Relaxed structures from a DFT study of As on P's site at the Ga core of the Lomer edge dislocation in GaP (F-43m)

They can include metastable forms and reference structures, such as a clean host or a free molecule. Learned potentials proposed many of the starting structures, and made any amorphous part.

The defect in the dipole's cell (AsGa280P279, charge +2), relaxed in r2SCAN:
560
Lattice="19.1433 -19.3605 -1.9294 19.1434 19.3605 1.9258 0 0 15.4207" pbc="T T T"
Ga 19.16 -17.3 -0.001
P 17.36 -15.867 -0.003
P 21.173 -15.916 -0.002
Ga 19.661 -11.773 -0.003
Ga 23.499 -11.798 -0.004
Ga 15.913 -11.676 -0.002
Ga 12.149 -11.515 -0.002
P 21.596 -10.387 -0.004
P 25.493 -10.448 -0.004
P 10.208 -10.263 -0.002
P 14.08 -10.267 -0.002
P 17.823 -10.339 -0.003
Ga 8.277 -6.452 -0.002
Ga 12.14 -6.452 -0.002
Ga 15.887 -6.322 -0.002
Ga 19.602 -6.227 -0.003
Ga 23.455 -6.207 -0.004
Ga 27.381 -6.121 -0.004
Ga 31.322 -6.121 -0.004
P 10.208 -5.214 -0.002
P 6.459 -5.036 -0.002
P 13.956 -5.034 -0.002
P 17.662 -4.844 -0.003
P 21.471 -4.827 -0.003
P 25.356 -4.768 -0.004
P 33.347 -4.769 -0.004
P 29.351 -4.653 -0.004
Ga 8.426 -1.439 -0.011
Ga 11.993 -1.426 -0.001
Ga 5.247 -0.817 0
Ga 15.172 -0.813 -0.002
Ga 1.443 -0.728 -0.005
Ga 18.964 -0.719 -0.003
Ga 22.836 -0.67 -0.003
Ga 35.865 -0.671 -0.004
Ga 26.784 -0.576 -0.004
Ga 31.918 -0.576 -0.004
P 18.784 -18.648 1.926
Ga 17.585 -14.509 1.925
Ga 21.399 -14.55 1.928
P 23.402 -13.186 1.933
P 19.545 -13.139 1.925
P 15.837 -12.997 1.926
Ga 10.208 -8.98 1.926
Ga 14.077 -8.982 1.927
Ga 17.831 -9.002 1.925
Ga 21.603 -8.997 1.924
Ga 25.487 -9.017 1.925
Ga 29.352 -9.021 1.925
P 8.271 -7.72 1.931
P 12.146 -7.72 1.931
P 15.949 -7.63 1.926
P 19.692 -7.592 1.925
P 23.532 -7.609 1.924
P 27.418 -7.557 1.924
Ga 10.208 -3.954 1.909
Ga 6.534 -3.753 1.938
Ga 13.882 -3.751 1.938
Ga 17.485 -3.496 1.929
Ga 21.293 -3.455 1.925
Ga 25.226 -3.371 1.924
Ga 33.476 -3.372 1.924
Ga 29.351 -3.222 1.924
P 4.911 -2.136 1.939
P 15.505 -2.133 1.938
P 19.287 -2.064 1.927
P 23.145 -2.031 1.925
P 35.556 -2.032 1.924
P 27.153 -1.926 1.924
P 31.549 -1.927 1.924
Ga 3.837 1.983 1.932
Ga 16.527 2.023 1.935
Ga 20.39 2.06 1.926
Ga 24.175 2.117 1.925
Ga 34.523 2.117 1.923
Ga 27.7 2.573 1.924
Ga 31 2.573 1.924
P 10.23 3.013 1.935
As 6.001 3.332 1.926
P 14.419 3.34 1.927
P 18.372 3.444 1.925
P 22.192 3.492 1.925
P 25.757 3.77 1.924
P 32.942 3.77 1.924
P 29.35 4.12 1.924
Ga 8.272 7.436 1.927
Ga 12.145 7.432 1.927
Ga 16.062 7.559 1.925
Ga 19.899 7.587 1.925
Ga 23.646 7.684 1.924
Ga 27.411 7.846 1.924
P 10.209 8.895 1.926
P 14.067 8.909 1.925
P 17.964 8.971 1.925
P 21.737 9.021 1.924
P 25.479 9.093 1.924
Ga 23.672 13.037 1.924
Ga 19.955 13.131 1.925
Ga 16.104 13.151 1.925
P 18.087 14.531 1.925
P 21.896 14.514 1.925
P 8.467 -2.478 2.004
P 11.95 -2.477 2.006
Ga 7.948 1.833 1.973
Ga 12.539 1.868 1.971
Ga 19.168 -17.301 3.853
P 17.366 -15.868 3.853
P 21.184 -15.916 3.854
Ga 19.659 -11.771 3.853
Ga 23.491 -11.79 3.858
Ga 15.913 -11.676 3.854
Ga 12.148 -11.514 3.854
P 21.59 -10.381 3.855
P 25.492 -10.447 3.854
P 10.208 -10.262 3.855
P 14.08 -10.267 3.855
P 17.821 -10.338 3.853
Ga 8.292 -6.433 3.857
Ga 12.125 -6.433 3.857
Ga 15.886 -6.321 3.855
Ga 19.602 -6.226 3.853
Ga 23.454 -6.206 3.852
Ga 27.381 -6.12 3.852
Ga 31.323 -6.12 3.852
P 10.209 -5.175 3.864
P 6.457 -5.04 3.867
P 13.958 -5.038 3.867
P 17.662 -4.844 3.857
P 21.471 -4.826 3.853
P 25.356 -4.767 3.852
P 33.347 -4.768 3.852
P 29.351 -4.652 3.852
Ga 9 -1.158 3.915
Ga 11.418 -1.148 3.909
Ga 5.309 -0.787 3.866
Ga 15.105 -0.785 3.866
Ga 1.455 -0.722 3.862
Ga 18.954 -0.713 3.855
Ga 22.834 -0.669 3.852
Ga 35.866 -0.67 3.852
Ga 26.784 -0.575 3.852
Ga 31.918 -0.576 3.851
P 7.425 0.518 3.87
P 13 0.526 3.865
P 3.503 0.658 3.866
P 16.899 0.672 3.855
P 20.772 0.716 3.853
P 24.658 0.786 3.852
P 34.043 0.785 3.851
P 28.231 1.294 3.851
P 30.471 1.294 3.851
Ga 10.213 4.486 3.873
Ga 14.262 4.728 3.858
Ga 6.162 4.764 3.906
Ga 18.161 4.811 3.854
Ga 21.974 4.851 3.853
Ga 25.659 5.089 3.852
Ga 33.044 5.089 3.851
Ga 29.351 5.363 3.852
P 8.257 5.996 3.864
P 12.171 5.985 3.856
P 16.152 6.162 3.853
P 20.015 6.221 3.853
P 23.722 6.363 3.852
P 27.418 6.568 3.852
P 31.285 6.568 3.852
Ga 14.072 10.342 3.853
Ga 17.955 10.36 3.853
Ga 21.728 10.358 3.852
Ga 25.482 10.378 3.854
P 16.027 11.749 3.853
P 23.61 11.729 3.853
P 12.142 11.804 3.853
P 19.866 11.767 3.853
Ga 18.264 15.903 3.853
Ga 22.073 15.862 3.856
P 20.268 17.293 3.855
P 18.787 -18.646 5.781
Ga 17.586 -14.509 5.78
Ga 21.398 -14.547 5.781
P 23.407 -13.194 5.78
P 19.544 -13.138 5.78
P 15.838 -12.998 5.781
Ga 10.208 -8.975 5.782
Ga 14.073 -8.976 5.781
Ga 17.829 -9 5.781
Ga 21.601 -8.994 5.782
Ga 25.486 -9.014 5.78
Ga 29.353 -9.019 5.78
P 8.273 -7.714 5.785
P 12.143 -7.714 5.784
P 15.948 -7.629 5.783
P 19.69 -7.589 5.782
P 23.531 -7.608 5.78
P 27.418 -7.555 5.78
Ga 10.211 -3.888 5.79
Ga 6.565 -3.719 5.788
Ga 13.851 -3.715 5.787
Ga 17.476 -3.484 5.782
Ga 21.291 -3.452 5.78
Ga 25.226 -3.37 5.779
Ga 33.476 -3.371 5.779
Ga 29.351 -3.221 5.779
P 8.451 -2.444 5.794
P 11.967 -2.437 5.791
P 4.914 -2.13 5.785
P 15.503 -2.127 5.784
P 19.288 -2.063 5.781
P 23.146 -2.031 5.78
P 35.556 -2.032 5.779
P 27.153 -1.926 5.779
P 31.549 -1.927 5.779
Ga 7.866 1.855 5.795
Ga 12.552 1.855 5.794
Ga 3.883 2.021 5.786
Ga 16.53 2.021 5.784
Ga 20.39 2.061 5.781
Ga 24.175 2.117 5.78
Ga 34.527 2.117 5.778
Ga 27.701 2.573 5.779
Ga 31.001 2.573 5.779
P 10.209 2.999 5.785
P 5.993 3.34 5.797
P 14.424 3.339 5.782
P 18.374 3.444 5.781
P 22.193 3.492 5.78
P 25.758 3.769 5.779
P 32.945 3.769 5.779
P 29.351 4.119 5.779
Ga 8.275 7.441 5.789
Ga 12.147 7.434 5.785
Ga 16.064 7.56 5.781
Ga 19.9 7.587 5.78
Ga 23.646 7.684 5.78
Ga 27.411 7.846 5.78
P 10.212 8.898 5.784
P 14.068 8.911 5.781
P 17.965 8.972 5.781
P 21.737 9.022 5.78
P 25.479 9.093 5.782
Ga 23.673 13.038 5.781
Ga 19.956 13.133 5.782
Ga 16.104 13.152 5.781
P 18.087 14.532 5.781
P 21.896 14.514 5.784
Ga 19.17 -17.3 7.707
P 17.367 -15.868 7.708
P 21.186 -15.916 7.707
Ga 19.66 -11.771 7.708
Ga 23.496 -11.797 7.707
Ga 15.912 -11.675 7.708
Ga 12.149 -11.514 7.708
P 21.594 -10.385 7.707
P 25.492 -10.448 7.706
P 10.208 -10.263 7.708
P 14.079 -10.266 7.708
P 17.821 -10.338 7.708
Ga 8.293 -6.423 7.709
Ga 12.125 -6.423 7.709
Ga 15.879 -6.313 7.708
Ga 19.598 -6.221 7.708
Ga 23.453 -6.204 7.707
Ga 27.381 -6.118 7.707
Ga 31.323 -6.119 7.706
P 10.209 -5.172 7.71
P 6.458 -5.03 7.71
P 13.957 -5.028 7.709
P 17.659 -4.84 7.708
P 21.47 -4.825 7.707
P 25.356 -4.766 7.707
P 33.347 -4.768 7.707
P 29.352 -4.652 7.707
Ga 8.998 -1.18 7.708
Ga 11.418 -1.178 7.709
Ga 5.319 -0.784 7.709
Ga 15.096 -0.782 7.708
Ga 1.463 -0.714 7.71
Ga 18.951 -0.712 7.708
Ga 22.834 -0.669 7.707
Ga 35.869 -0.67 7.706
Ga 26.784 -0.575 7.707
Ga 31.919 -0.575 7.706
P 7.427 0.519 7.708
P 12.989 0.52 7.708
P 3.518 0.669 7.71
P 16.897 0.671 7.708
P 20.771 0.715 7.707
P 24.658 0.786 7.707
P 34.045 0.786 7.706
P 28.232 1.294 7.707
P 30.472 1.294 7.707
Ga 10.208 4.476 7.709
Ga 6.154 4.73 7.715
Ga 14.262 4.728 7.708
Ga 18.161 4.811 7.708
Ga 21.974 4.851 7.708
Ga 25.659 5.089 7.707
Ga 33.044 5.089 7.706
Ga 29.352 5.363 7.707
P 8.249 5.984 7.71
P 12.168 5.982 7.708
P 16.152 6.163 7.708
P 20.016 6.221 7.708
P 23.722 6.363 7.708
P 27.418 6.568 7.707
P 31.285 6.568 7.707
Ga 14.073 10.343 7.709
Ga 17.956 10.361 7.709
Ga 21.73 10.359 7.708
Ga 25.486 10.384 7.708
P 16.028 11.75 7.709
P 23.61 11.73 7.709
P 12.143 11.805 7.709
P 19.866 11.767 7.709
Ga 18.264 15.904 7.71
Ga 22.083 15.874 7.71
P 20.267 17.291 7.712
P 18.787 -18.645 9.635
Ga 17.586 -14.509 9.635
Ga 21.4 -14.547 9.633
P 23.409 -13.196 9.634
P 19.545 -13.138 9.635
P 15.838 -12.998 9.635
Ga 10.208 -8.976 9.634
Ga 14.074 -8.977 9.635
Ga 17.829 -9 9.635
Ga 21.601 -8.994 9.633
Ga 25.487 -9.015 9.633
Ga 29.354 -9.018 9.631
P 8.273 -7.715 9.633
P 12.144 -7.715 9.632
P 15.949 -7.629 9.633
P 19.691 -7.59 9.633
P 23.531 -7.608 9.634
P 27.418 -7.556 9.633
Ga 10.209 -3.885 9.629
Ga 6.566 -3.716 9.63
Ga 13.85 -3.715 9.63
Ga 17.475 -3.484 9.633
Ga 21.291 -3.452 9.634
Ga 25.226 -3.37 9.634
Ga 33.477 -3.371 9.634
Ga 29.352 -3.221 9.634
P 8.45 -2.437 9.626
P 11.966 -2.435 9.627
P 4.913 -2.129 9.633
P 15.502 -2.127 9.632
P 19.287 -2.063 9.635
P 23.146 -2.03 9.635
P 35.557 -2.031 9.634
P 27.153 -1.926 9.634
P 31.55 -1.926 9.634
Ga 7.864 1.854 9.623
Ga 12.551 1.856 9.622
Ga 3.886 2.021 9.633
Ga 16.529 2.021 9.632
Ga 20.39 2.061 9.634
Ga 24.175 2.117 9.635
Ga 34.528 2.118 9.633
Ga 27.702 2.573 9.634
Ga 31.002 2.573 9.634
P 10.208 2.999 9.633
P 5.992 3.338 9.634
P 14.423 3.339 9.634
P 18.374 3.444 9.635
P 22.193 3.492 9.635
P 25.758 3.769 9.634
P 32.945 3.769 9.634
P 29.352 4.119 9.634
Ga 8.271 7.435 9.633
Ga 12.146 7.433 9.633
Ga 16.063 7.56 9.635
Ga 19.9 7.587 9.635
Ga 23.647 7.685 9.635
Ga 27.411 7.847 9.634
P 10.209 8.895 9.635
P 14.067 8.91 9.635
P 17.965 8.971 9.636
P 21.737 9.021 9.635
P 25.48 9.094 9.634
Ga 23.68 13.046 9.635
Ga 19.959 13.135 9.636
Ga 16.105 13.152 9.636
P 18.087 14.532 9.637
P 21.898 14.517 9.635
P 6.457 -5.041 11.548
P 13.958 -5.038 11.55
Ga 8.999 -1.148 11.507
Ga 11.416 -1.146 11.509
Ga 10.208 4.487 11.545
Ga 19.17 -17.301 11.562
P 17.367 -15.868 11.563
P 21.188 -15.916 11.562
Ga 19.66 -11.771 11.562
Ga 23.493 -11.791 11.557
Ga 15.913 -11.676 11.563
Ga 12.149 -11.514 11.563
P 21.591 -10.382 11.559
P 25.493 -10.447 11.56
P 10.208 -10.262 11.562
P 14.08 -10.268 11.561
P 17.821 -10.338 11.563
Ga 8.292 -6.434 11.559
Ga 12.126 -6.434 11.559
Ga 15.886 -6.321 11.562
Ga 19.602 -6.225 11.561
Ga 23.454 -6.206 11.562
Ga 27.381 -6.12 11.561
Ga 31.323 -6.12 11.561
P 10.21 -5.177 11.551
P 17.662 -4.844 11.559
P 21.471 -4.826 11.562
P 25.356 -4.767 11.562
P 33.347 -4.768 11.561
P 29.352 -4.652 11.562
Ga 5.311 -0.786 11.551
Ga 15.105 -0.784 11.55
Ga 1.461 -0.715 11.562
Ga 18.953 -0.713 11.561
Ga 22.834 -0.669 11.562
Ga 35.868 -0.67 11.561
Ga 26.784 -0.575 11.562
Ga 31.919 -0.575 11.562
P 7.417 0.526 11.552
P 12.998 0.527 11.551
P 3.517 0.671 11.561
P 16.898 0.673 11.561
P 20.771 0.716 11.562
P 24.658 0.786 11.563
P 34.045 0.786 11.561
P 28.232 1.294 11.562
P 30.472 1.294 11.562
Ga 6.157 4.73 11.55
Ga 14.26 4.728 11.558
Ga 18.161 4.812 11.562
Ga 21.974 4.851 11.562
Ga 25.659 5.089 11.562
Ga 33.045 5.089 11.562
Ga 29.352 5.363 11.562
P 8.249 5.987 11.559
P 12.168 5.985 11.56
P 16.151 6.162 11.563
P 20.015 6.221 11.563
P 23.721 6.363 11.562
P 27.418 6.568 11.562
P 31.285 6.568 11.561
Ga 14.073 10.342 11.563
Ga 17.956 10.361 11.563
Ga 21.729 10.358 11.562
Ga 25.486 10.383 11.561
P 16.027 11.749 11.563
P 23.61 11.729 11.56
P 12.143 11.805 11.562
P 19.866 11.767 11.562
Ga 18.267 15.907 11.563
Ga 22.083 15.874 11.561
P 20.271 17.296 11.562
P 8.467 -2.486 13.403
P 11.949 -2.475 13.411
Ga 7.887 1.867 13.446
Ga 12.531 1.867 13.446
P 18.782 -18.645 13.49
Ga 17.585 -14.509 13.491
Ga 21.4 -14.549 13.489
P 23.405 -13.187 13.481
P 19.545 -13.139 13.49
P 15.838 -12.997 13.49
Ga 10.208 -8.98 13.491
Ga 14.077 -8.982 13.489
Ga 17.831 -9.002 13.491
Ga 21.603 -8.997 13.489
Ga 25.488 -9.017 13.489
Ga 29.353 -9.021 13.489
P 8.271 -7.72 13.486
P 12.146 -7.72 13.486
P 15.949 -7.63 13.49
P 19.692 -7.591 13.49
P 23.532 -7.61 13.489
P 27.418 -7.557 13.489
Ga 10.211 -3.957 13.505
Ga 6.532 -3.755 13.477
Ga 13.882 -3.75 13.479
Ga 17.485 -3.496 13.486
Ga 21.293 -3.455 13.489
Ga 25.226 -3.371 13.489
Ga 33.476 -3.372 13.489
Ga 29.351 -3.222 13.489
P 4.912 -2.136 13.479
P 15.504 -2.133 13.478
P 19.287 -2.064 13.488
P 23.145 -2.031 13.49
P 35.556 -2.032 13.488
P 27.153 -1.926 13.489
P 31.549 -1.927 13.489
Ga 3.89 2.024 13.479
Ga 16.525 2.023 13.481
Ga 20.389 2.061 13.489
Ga 24.175 2.117 13.49
Ga 34.528 2.117 13.489
Ga 27.701 2.573 13.489
Ga 31.002 2.573 13.49
P 10.209 3.015 13.479
P 6.004 3.341 13.475
P 14.413 3.339 13.49
P 18.37 3.444 13.49
P 22.192 3.492 13.49
P 25.757 3.769 13.489
P 32.945 3.769 13.489
P 29.352 4.119 13.489
Ga 8.277 7.441 13.483
Ga 12.146 7.433 13.488
Ga 16.063 7.559 13.49
Ga 19.899 7.587 13.49
Ga 23.646 7.684 13.489
Ga 27.411 7.846 13.489
P 10.212 8.899 13.488
P 14.067 8.91 13.491
P 17.964 8.971 13.491
P 21.737 9.021 13.49
P 25.479 9.092 13.488
Ga 23.673 13.037 13.487
Ga 19.956 13.132 13.489
Ga 16.104 13.152 13.49
P 18.087 14.531 13.489
P 21.896 14.514 13.486
P 7.428 0.577 15.417
P 13.003 0.585 15.418
P 3.493 0.668 15.405
P 16.912 0.686 15.418
P 20.774 0.717 15.418
P 24.658 0.786 15.418
P 34.043 0.786 15.416
P 28.231 1.294 15.417
P 30.47 1.294 15.417
Ga 10.212 4.484 15.415
Ga 14.258 4.728 15.418
Ga 6.167 4.764 15.37
Ga 18.16 4.811 15.418
Ga 21.974 4.851 15.418
Ga 25.658 5.089 15.417
Ga 33.044 5.089 15.417
Ga 29.351 5.363 15.417
P 8.26 5.997 15.409
P 12.168 5.984 15.418
P 16.15 6.161 15.418
P 20.014 6.22 15.418
P 23.721 6.363 15.417
P 27.418 6.568 15.417
P 31.285 6.568 15.416
Ga 14.072 10.342 15.418
Ga 17.955 10.36 15.418
Ga 21.728 10.358 15.418
Ga 25.482 10.378 15.415
P 16.027 11.749 15.418
P 23.61 11.729 15.417
P 12.142 11.804 15.419
P 19.866 11.767 15.417
Ga 18.263 15.902 15.416
Ga 22.074 15.862 15.414
P 20.267 17.291 15.413
